Relaxed structures from a DFT study of a Si vacancy near the interface of Si3N4 on Si(001)

They can include metastable forms and reference structures, such as a clean host or a free molecule. Learned potentials proposed many of the starting structures, and made any amorphous part.

A periodic cell (H36N144Si325, charge +1, net moment 1 μB), relaxed in HSE06:
505
Lattice="11.5491 11.5491 0 -11.5491 11.5491 0 0.5542 0.4135 28.1478" pbc="T T T"
Si -4.957 8.934 -0.001
Si 6.559 8.943 0.037
N -4.908 10.62 0.103
N 6.554 10.631 0.125
N -4.758 15.084 0.067
N 6.913 15.085 0.052
N -0.161 16.55 0.1
N -0.005 4.837 0.238
H 0.058 17.526 0.257
H 0.333 5.772 0.425
N -7.287 11.659 0.473
N -7.627 15.196 0.543
N 4.066 15.518 0.463
N 4.169 11.795 0.58
Si -1.835 12.015 0.783
Si 9.759 11.96 0.788
Si -1.568 4.521 1.014
Si -1.815 8.476 0.958
Si -8.851 13.994 0.959
Si -1.639 16.077 0.982
Si -1.831 19.997 0.953
Si -8.916 11.588 1.06
Si 2.499 15.077 1.131
Si 2.556 11.601 1.248
Si 5.669 15.374 1.209
Si -5.97 15.3 1.274
Si 2.831 19.42 1.348
Si 2.838 7.893 1.382
Si -5.835 11.387 1.378
Si 5.655 11.425 1.41
Si -6.32 7.866 1.542
Si 5.213 7.876 1.577
Si -1.496 2.35 2.208
Si -1.623 13.916 2.226
Si 2.131 17.314 2.33
Si -1.76 6.402 2.363
Si -1.79 17.931 2.362
Si -5.656 5.837 2.501
Si 5.833 5.824 2.506
Si -1.918 10.222 2.472
Si 9.649 10.198 2.468
Si 2.162 6.036 2.624
Si -9.36 9.831 2.61
Si 2.173 9.767 2.633
Si -5.671 13.447 2.624
Si 6.02 13.487 2.572
Si 2.268 13.44 2.708
Si -5.801 9.693 2.929
Si 5.733 9.714 2.952
Si 8.078 13.724 3.746
Si 0.181 17.655 3.689
Si 0.28 2.268 3.849
Si -3.664 6.083 3.762
Si 0.132 6.175 3.79
Si 0.088 9.949 3.785
Si -3.577 13.724 3.752
Si 0.183 13.745 3.796
Si -3.7 17.616 3.751
Si 0.108 21.506 3.765
Si -7.73 13.629 3.919
Si 3.968 17.382 3.873
Si 4.021 5.894 4.007
Si -3.707 9.879 3.963
Si 7.845 9.879 3.956
Si 4.161 13.537 4.057
Si -7.68 9.825 4.22
Si 3.865 9.81 4.252
Si -3.609 4.113 5.111
Si -3.646 15.658 5.117
Si 0.174 15.712 5.107
Si 0.176 19.53 5.128
Si 0.209 0.296 5.188
Si 0.185 4.207 5.152
Si -3.692 7.917 5.244
Si 7.85 7.91 5.232
Si 0.138 8.032 5.21
Si -3.668 11.848 5.238
Si 0.156 11.832 5.211
Si 7.91 11.846 5.237
Si 3.998 3.976 5.302
Si 4.046 15.537 5.293
Si 3.946 19.315 5.299
Si 3.978 7.809 5.401
Si -7.627 11.814 5.409
Si 4.015 11.744 5.513
Si -1.737 4.107 6.542
Si -1.733 15.651 6.511
Si -1.737 19.451 6.538
Si 2.055 4.099 6.608
Si -5.627 7.888 6.586
Si -1.766 7.924 6.597
Si 2.017 7.907 6.646
Si 5.962 7.906 6.642
Si -5.593 11.829 6.626
Si -1.752 11.778 6.615
Si 9.826 11.793 6.6
Si -5.554 15.608 6.554
Si 2.06 15.623 6.558
Si 6.021 15.627 6.554
Si 2.023 19.44 6.605
Si -9.539 11.788 6.715
Si 2.013 11.8 6.698
Si 6.024 11.783 6.7
Si -1.737 2.197 7.933
Si -5.617 9.829 7.929
Si 9.815 9.814 7.941
Si -1.747 13.749 7.922
Si -1.742 17.541 7.93
Si 2.028 2.198 8.001
Si -5.586 5.98 7.952
Si -1.743 6.001 7.958
Si 2.049 5.994 7.994
Si 5.955 5.968 7.957
Si -9.486 9.798 7.984
Si -1.765 9.83 7.98
Si 2.063 9.824 7.999
Si 5.986 9.816 8.006
Si -5.587 13.741 7.982
Si 5.98 13.747 7.983
Si 2.035 13.75 7.99
Si 2.052 17.523 7.953
Si -3.676 5.992 9.318
Si 4.01 5.998 9.302
Si -7.536 9.809 9.305
Si -3.706 9.805 9.326
Si 4.02 9.814 9.32
Si -7.549 13.741 9.305
Si -3.651 13.74 9.318
Si 4.006 13.741 9.296
Si 7.904 13.743 9.328
Si -3.668 17.53 9.306
Si 0.158 17.516 9.33
Si 4.006 17.54 9.281
Si 0.132 2.187 9.367
Si 0.153 5.974 9.359
Si 0.156 9.789 9.367
Si 7.901 9.791 9.351
Si 0.131 13.738 9.351
Si 0.162 21.325 9.354
Si 0.161 0.204 10.632
Si -7.539 11.767 10.598
Si -3.673 11.778 10.609
Si 0.16 11.766 10.636
Si 4.015 11.773 10.602
Si 7.893 11.776 10.617
Si -3.675 4.108 10.722
Si 3.994 4.106 10.69
Si -3.697 7.872 10.73
Si 4.014 7.884 10.712
Si 7.869 7.853 10.736
Si 0.161 15.646 10.741
Si -3.676 15.652 10.716
Si 3.996 15.654 10.68
Si 0.171 19.395 10.746
Si 4.012 19.427 10.697
Si 0.162 4.097 10.756
Si 0.169 7.859 10.761
Si -5.609 11.804 11.93
Si 5.947 11.8 11.929
Si -1.761 11.701 11.969
Si 9.797 11.702 11.977
Si -9.451 11.778 11.959
Si 2.1 11.783 11.962
Si -5.638 15.662 12.049
Si 5.908 15.661 12.047
Si -1.759 4.103 12.098
Si 2.107 4.106 12.105
Si -1.77 7.821 12.105
Si -5.639 7.856 12.102
Si 2.115 7.858 12.129
Si 5.919 7.858 12.105
Si -1.757 15.647 12.09
Si 2.106 15.654 12.094
Si -1.758 19.355 12.106
Si 2.114 19.403 12.117
Si -5.574 9.896 13.278
Si 2.073 9.882 13.335
Si 5.976 9.895 13.283
Si -1.748 13.634 13.269
Si 9.805 13.638 13.273
Si -5.67 13.703 13.321
Si 5.88 13.701 13.317
Si 2.069 21.425 13.327
Si 2.142 2.125 13.356
Si -1.757 9.787 13.358
Si 9.789 9.779 13.354
Si 2.142 13.678 13.354
Si -1.756 5.949 13.593
Si 5.88 5.937 13.565
Si 2.136 5.955 13.607
Si -1.753 17.488 13.593
Si 2.136 17.501 13.599
Si 5.878 17.486 13.563
Si -3.698 13.59 14.533
Si 7.852 13.588 14.53
Si 0.177 2.042 14.597
Si -7.507 10.035 14.567
Si 4.045 10.032 14.577
Si 0.175 13.585 14.593
Si -3.688 9.757 14.679
Si 0.157 9.792 14.716
Si 7.86 9.754 14.682
Si 0.153 21.34 14.709
Si -7.528 13.757 14.794
Si 4.021 13.755 14.791
Si -3.741 5.862 14.924
Si -3.74 17.409 14.924
Si 0.207 5.941 14.987
Si 0.208 17.483 14.983
Si 4.022 5.938 15.117
Si 4.021 17.485 15.111
Si -3.697 11.737 15.923
Si 7.847 11.737 15.922
Si -7.434 8.23 15.963
Si 4.115 8.227 15.979
Si 0.096 11.736 16.021
Si 11.639 11.736 16.014
Si 0.172 3.805 16.102
Si -3.775 7.884 16.146
Si -7.538 11.837 16.121
Si 4.011 11.839 16.127
Si -3.686 15.305 16.086
Si 0.167 15.348 16.098
Si 7.865 15.301 16.081
Si 7.766 7.88 16.15
Si 0.293 7.99 16.248
Si 0.282 19.536 16.238
Si -7.554 15.365 16.576
Si 3.994 15.361 16.573
H -1.926 9.815 17.131
H 9.61 9.811 17.131
Si -1.75 3.155 17.28
Si -1.801 8.324 17.303
Si -1.86 12.235 17.284
Si 9.684 12.233 17.279
Si -1.753 14.706 17.285
Si -1.81 19.869 17.302
Si 2.36 8.679 17.409
Si -5.521 11.708 17.378
Si 6.027 11.708 17.384
Si -9.56 11.788 17.389
Si 1.994 11.785 17.403
Si 2.35 20.227 17.382
Si -5.648 8.537 17.455
Si 5.9 8.534 17.472
Si 6.17 14.765 17.645
Si 1.816 3.312 17.735
Si -5.381 14.774 17.65
Si 1.809 14.853 17.727
N -5.467 10.139 18.164
N 6.082 10.14 18.169
N -9.444 10.242 18.24
N 2.122 10.246 18.263
N -5.267 13.106 18.445
N 1.629 1.64 18.469
N 6.279 13.103 18.455
N 1.633 13.188 18.478
N 2.77 18.971 18.525
N 2.779 7.435 18.565
N -5.904 7.375 18.723
H -5.17 6.678 18.796
N 5.648 7.388 18.755
N -1.735 3.987 18.871
H 6.393 6.706 18.851
H 0.048 7.201 18.901
H -4.724 10.101 18.87
H 6.818 10.104 18.882
N -1.742 15.538 18.878
N 6.657 15.879 18.943
N 1.336 16.063 18.935
H 0.035 18.722 18.861
N 1.348 4.519 18.951
N -4.898 15.877 18.958
Si 4.183 6.825 19.431
N -0.391 9.878 19.435
Si -1.595 11.142 19.395
Si 9.935 11.137 19.39
N 4.022 16.634 19.424
Si 4.175 18.369 19.391
N -0.416 21.419 19.425
N 4.024 5.092 19.45
Si 1.354 18.863 19.51
Si 1.367 7.336 19.556
Si -1.697 8.704 19.612
Si -1.723 20.246 19.614
Si -3.315 4.059 19.667
Si -3.32 15.603 19.678
Si -0.208 4.231 19.755
Si 1.266 10.145 19.799
Si -0.216 15.788 19.76
Si 1.246 21.682 19.77
Si 0.792 1.352 20.033
Si 0.799 12.912 20.047
N -2.766 10.062 20.12
N 8.763 10.058 20.123
N -0.857 12.407 20.22
N 10.683 12.399 20.212
Si -5.127 13.235 20.201
Si 6.42 13.237 20.215
Si -6.175 15.841 20.204
Si 5.377 15.843 20.184
Si 2.479 4.89 20.277
Si 2.476 16.429 20.252
H -1.48 13.184 20.409
H 10.065 13.179 20.403
N 1.63 20.262 20.524
N 1.654 8.73 20.572
N -3.72 14.159 20.619
N 7.829 14.167 20.61
N 0.513 2.906 20.652
N -6.443 14.239 20.694
N 5.113 14.25 20.706
N 0.514 14.469 20.657
N 1.751 6.328 20.831
H -7.539 10.229 20.848
N -9.947 11.517 20.782
N 1.612 11.533 20.809
N 1.74 17.865 20.793
H 4.012 10.228 20.888
N -2.217 7.748 20.984
H -5.366 8.653 20.996
H 6.123 8.668 21.034
N -2.254 19.29 20.985
N -3.143 5.04 21.082
N -3.159 16.581 21.094
N 4.166 7.144 21.215
N 4.152 18.705 21.164
N -0.587 5.046 21.265
N -0.6 16.603 21.272
Si 2.592 7.708 21.549
N -5.551 12.091 21.472
N 6 12.11 21.508
Si 2.573 19.25 21.501
H -5.022 5.786 21.591
Si -3.163 9.201 21.593
Si 8.349 9.193 21.59
H -5.025 17.305 21.639
Si -1.935 6.136 21.679
N -4.892 9.203 21.709
N 6.626 9.221 21.724
N -5.768 16.623 21.693
N 5.788 16.648 21.655
Si -1.959 17.681 21.692
N 3.092 4.361 21.83
N 3.097 15.916 21.803
N -7.545 10.376 21.857
N 4.004 10.388 21.895
Si -0.296 3.469 22.034
Si -0.292 15.028 22.044
Si -3.245 15.122 22.001
Si 8.314 15.129 21.985
Si -6.66 13.311 22.132
Si -5.829 10.549 22.25
Si -8.889 11.442 22.2
Si 2.671 11.467 22.232
Si 4.897 13.338 22.16
Si 4.288 17.242 22.194
Si 4.288 5.673 22.253
Si 5.713 10.57 22.294
N -1.758 2.749 22.365
N -8.374 13.094 22.352
N 3.184 13.118 22.366
N -1.756 14.318 22.382
H 0.016 20.228 22.448
H 0.098 8.688 22.473
H 10.962 11.537 22.749
Si 2.506 3.076 22.829
H -0.482 11.571 22.802
Si 2.513 14.65 22.83
N -0.265 19.459 23.043
N -0.2 7.92 23.06
N 2.439 8.038 23.143
N 2.399 19.583 23.09
N 0.823 3.044 23.213
N -2.54 9.518 23.222
N 8.947 9.498 23.228
N 0.831 14.583 23.215
N -2.246 6.401 23.413
N -2.307 17.939 23.429
N -3.55 15.326 23.717
N 8.015 15.336 23.698
Si -1.694 8.06 23.821
N -9.471 10.779 23.755
N 2.121 10.826 23.808
N -0.621 11.522 23.809
N 10.852 11.476 23.759
N -3.288 12.461 23.835
N -6.082 13.537 23.781
N 5.45 13.568 23.82
Si -1.756 19.594 23.823
N 8.218 12.466 23.852
Si -2.422 13.944 23.903
Si 9.11 13.93 23.883
N 4.234 17.483 23.902
Si 1.097 18.937 23.913
N 4.225 5.875 23.98
Si 1.135 7.395 23.971
N -5.462 10.779 23.96
N 6.059 10.801 24.012
N 1.371 17.303 24.087
N 1.37 5.755 24.185
Si 9.199 11.037 24.163
Si -2.276 11.057 24.162
H 4.428 19.435 24.178
H 4.444 7.892 24.293
Si 2.684 9.233 24.324
Si 2.668 20.755 24.278
N 3.084 3.456 24.381
Si -4.924 12.385 24.394
Si 6.59 12.412 24.449
N 3.094 15.066 24.37
Si -3.13 5.301 24.471
Si -3.18 16.841 24.506
H 0.623 16.787 24.538
H 0.604 5.259 24.628
N -7.235 8.79 24.625
N 4.309 8.796 24.734
Si 2.845 16.74 24.738
Si 0.755 23.001 24.696
Si 0.432 2.698 24.822
Si 2.831 5.121 24.796
Si 0.832 11.539 24.774
Si 0.448 14.291 24.839
N -4.483 6.261 24.886
Si -7.071 14.256 25.036
Si 5.507 17.178 25.005
N -4.541 17.784 24.962
N -1.27 2.478 25.054
Si 5.478 5.543 25.106
N -1.257 14.057 25.077
Si 4.476 14.334 25.066
Si -5.947 9.699 25.221
N 1.43 8.429 25.341
Si 5.565 9.753 25.303
N 1.399 19.949 25.297
N 1.282 1.387 25.421
N -1.408 8.381 25.545
N 1.315 13.038 25.534
N -1.474 19.899 25.545
N -2.691 10.811 25.839
N 8.78 10.79 25.839
N -6.326 15.568 25.839
N 5.238 15.685 25.786
N 0.403 15.632 25.9
N 0.415 3.982 25.96
N -2.395 4.868 26.003
N -2.457 16.397 26.046
N 0.376 10.718 26.149
N -4.924 12.505 26.137
N 0.293 22.212 26.096
N 6.594 12.549 26.193
N -7.601 13.12 26.221
Si 0.094 20.534 26.224
Si -1.244 3.666 26.254
N -4.514 8.8 26.251
N 6.959 8.788 26.312
Si 0.141 9.043 26.263
Si -2.69 9.199 26.334
Si 8.803 9.183 26.349
N 3.943 13.274 26.316
Si -1.234 15.26 26.267
Si -4.744 7.039 26.435
N 2.82 5.192 26.546
Si 6.738 7.012 26.517
N -6.714 10.468 26.496
N 4.768 10.575 26.537
N 2.822 16.894 26.481
N 5.216 18.066 26.552
N 5.194 6.359 26.701
Si -9.234 13.057 26.773
Si -6.436 12.076 26.914
Si 2.326 13.279 26.94
H -7.444 9.942 26.952
H 4.036 10.05 26.992
Si -3.492 11.919 26.997
Si 8.016 11.909 27.03
Si 5.055 12.181 27.006
Si 4.41 4.886 27.148
Si 4.453 16.618 27.058
Si 1.462 4.396 27.223
Si 1.423 16.126 27.154
H -1.366 3.202 27.635
Si -2.909 5.075 27.677
N -3.727 6.562 27.692
H -1.234 14.803 27.659
Si -2.997 16.601 27.713
N 2.07 2.906 27.843
Si 0.466 11.09 27.824
N -3.76 18.116 27.755
Si 0.462 22.54 27.778
N -9.447 11.703 27.871
N 9.082 12.815 27.895
N -2.494 12.893 27.868
N 2.09 14.751 27.937
H -3.135 7.307 28.049
N -2.678 8.968 28.043
N 0.07 9.27 28.029
N 2.045 11.913 28.012
N 0.05 20.746 27.994
H 2.954 8.369 28.11
N 8.839 8.989 28.06
H -3.894 14.526 28.115
H 7.779 14.526 28.142
H -3.135 18.848 28.077
H 3.013 19.993 28.062
